Relaxed structures: Im-3m K(110) on Pm-3m RuAl(110)

2 cells of K(110) on 3 of RuAl(110), with [001] along [1-11]; the film is strained by −2.7% and −2.7% in the plane and +1.4% along its normal. The learned potential PET-MAD placed the film on the substrate, for up to three pairs of terminations. DFT then relaxed up to 6 Å on each side of the interface, with the rest of the substrate held and the rest of the film rigid, and the same atoms of each slab alone.

The interface (Al18K8Ru18), relaxed in r2SCAN+rVV10:
44
Lattice="2.9786 4.2124 0 -5.9573 4.2124 0 0 0 38.4" pbc="T T F"
Ru -2.975 2.103 6.782
Ru 0.003 2.103 6.782
Al -4.465 4.21 6.816
Al -1.486 4.21 6.816
Al 1.493 4.21 6.816
Ru -2.975 6.316 6.782
Al -1.487 2.102 8.854
Ru -2.977 4.208 8.888
Ru 0.002 4.208 8.888
Al -4.466 6.315 8.854
Al -1.487 6.315 8.854
Ru -2.977 8.421 8.888
Ru -2.977 2.105 10.958
Ru 0.002 2.105 10.958
Al -4.467 4.211 10.973
Al -1.488 4.211 10.973
Al 1.491 4.211 10.973
Ru -2.977 6.317 10.958
Al -1.487 2.105 13.064
Ru -5.953 4.21 13.08
Ru -2.984 4.209 13.078
Ru 0.004 4.211 13.076
Al -4.467 6.317 13.066
Al -1.489 6.314 13.065
Ru 0 2.105 15.16
Al -4.472 4.208 15.19
Al -1.494 4.208 15.158
Al 1.502 4.209 15.172
Ru -2.978 6.314 15.158
Ru 0.002 6.314 15.158
Ru -0.013 4.206 17.233
Al -1.492 2.091 17.271
Ru -2.943 4.215 17.264
Ru 2.96 4.204 17.292
Al -4.47 6.301 17.251
Al -1.481 6.334 17.253
K -4.15 4.13 20.199
K 0.298 4.066 20.195
K -1.28 1.967 24.099
K -2.765 6.19 24.104
K -4.226 4.029 27.917
K 0.242 4.029 27.917
K -1.246 1.922 31.712
K -2.735 6.134 31.712

The strained slab of Im-3m K(110) alone (K8), relaxed in r2SCAN+rVV10:
8
Lattice="2.9786 4.2124 0 -5.9573 4.2124 0 0 0 25.6" pbc="T T F"
K -3.934 3.833 7.145
K 0.535 3.837 7.128
K -1.243 1.921 10.915
K -2.729 6.135 10.92
K -4.23 4.017 14.677
K 0.238 4.017 14.677
K -1.25 1.91 18.472
K -2.739 6.122 18.472
